Relaxed structures: WTeS on GaSe

In the stack, the two sheets are strained by up to about 3% to share a cell.

The stack (Ga6S4Se6Te4W4), relaxed in r2SCAN+rVV10:
24
Lattice="6.5991 0 0 -3.2996 5.715 0 0 0 25.4881" pbc="T T F"
Se -1.098 1.904 7.021
Se 2.198 3.81 7.023
Se -1.101 5.714 7.025
Ga 3.301 1.906 8.159
Ga -0.001 3.808 8.163
Ga 3.297 5.714 8.164
Ga 6.595 0 10.602
Ga 3.303 1.908 10.586
Ga 0 3.806 10.602
Se 2.205 0.012 11.719
Se 5.489 1.904 11.737
Se 2.203 3.797 11.731
S 0.319 2.077 15.098
S 3.607 2.076 15.093
S -1.343 4.923 15.11
S 1.958 4.943 15.103
W 0.311 0.172 16.595
W 3.607 0.172 16.593
W -1.339 3.021 16.594
W 1.963 3.031 16.593
Te 0.313 2.076 18.511
Te 3.609 2.075 18.511
Te -1.34 4.93 18.511
Te 1.959 4.935 18.51
